Relaxed surfaces of YTlSe2 (P63/mmc)

Miller indices refer to the conventional cell with roughly a = 4.1 Å, c = 15.3 Å. A slab's termination, or an adsorbate's site, needn't be the most stable one. Unless it was free, the lattice is the bulk crystal's, which may come from another functional.

A (0001) slab (8 Se, 4 Tl and 4 Y atoms), relaxed in r2SCAN+rVV10:
16
Lattice="4.0755 0 0 0 7.059 0 0 0 30.6072" pbc="T T F"
Tl 2.038 1.109 7.899
Se 0 2.359 9.767
Se 2.038 5.889 9.802
Y 2.038 3.557 11.401
Y 0 7.055 11.399
Se 2.038 1.204 13.017
Se 0 4.699 13.016
Tl 0 2.363 15.278
Tl 2.038 5.893 15.329
Se 2.038 1.17 17.591
Se 0 4.734 17.59
Y 0 0.028 19.206
Y 2.038 3.525 19.208
Se 0 2.36 20.806
Se 2.038 5.889 20.84
Tl 0 4.639 22.708

A (0001) slab (16 Se, 8 Tl and 8 Y atoms), relaxed in r2SCAN+rVV10 with the first 18 atoms held:
32
Lattice="4.0755 0 0 0 7.059 0 0 0 45.9143" pbc="T T F"
Tl 0 2.353 15.304
Tl 2.038 5.883 15.304
Se 2.038 1.177 17.54
Se 0 4.706 17.54
Y 0 0 19.13
Y 2.038 3.53 19.13
Se 0 2.353 20.721
Se 2.038 5.883 20.721
Tl 2.038 1.177 22.957
Tl 0 4.706 22.957
Se 0 2.353 25.193
Se 2.038 5.883 25.193
Y 0 0 26.784
Y 2.038 3.53 26.784
Se 2.038 1.177 28.375
Se 0 4.706 28.375
Tl 0 2.353 30.611
Tl 2.038 5.883 30.611
Tl 2.038 1.103 7.897
Se 0 2.356 9.766
Se 2.038 5.884 9.802
Y 2.038 3.551 11.399
Y 0 7.052 11.399
Se 2.038 1.2 13.016
Se 0 4.694 13.016
Se 2.038 1.164 32.898
Se 0 4.729 32.898
Y 0 0.021 34.515
Y 2.038 3.522 34.515
Se 0 2.355 36.112
Se 2.038 5.886 36.149
Tl 0 4.632 38.018
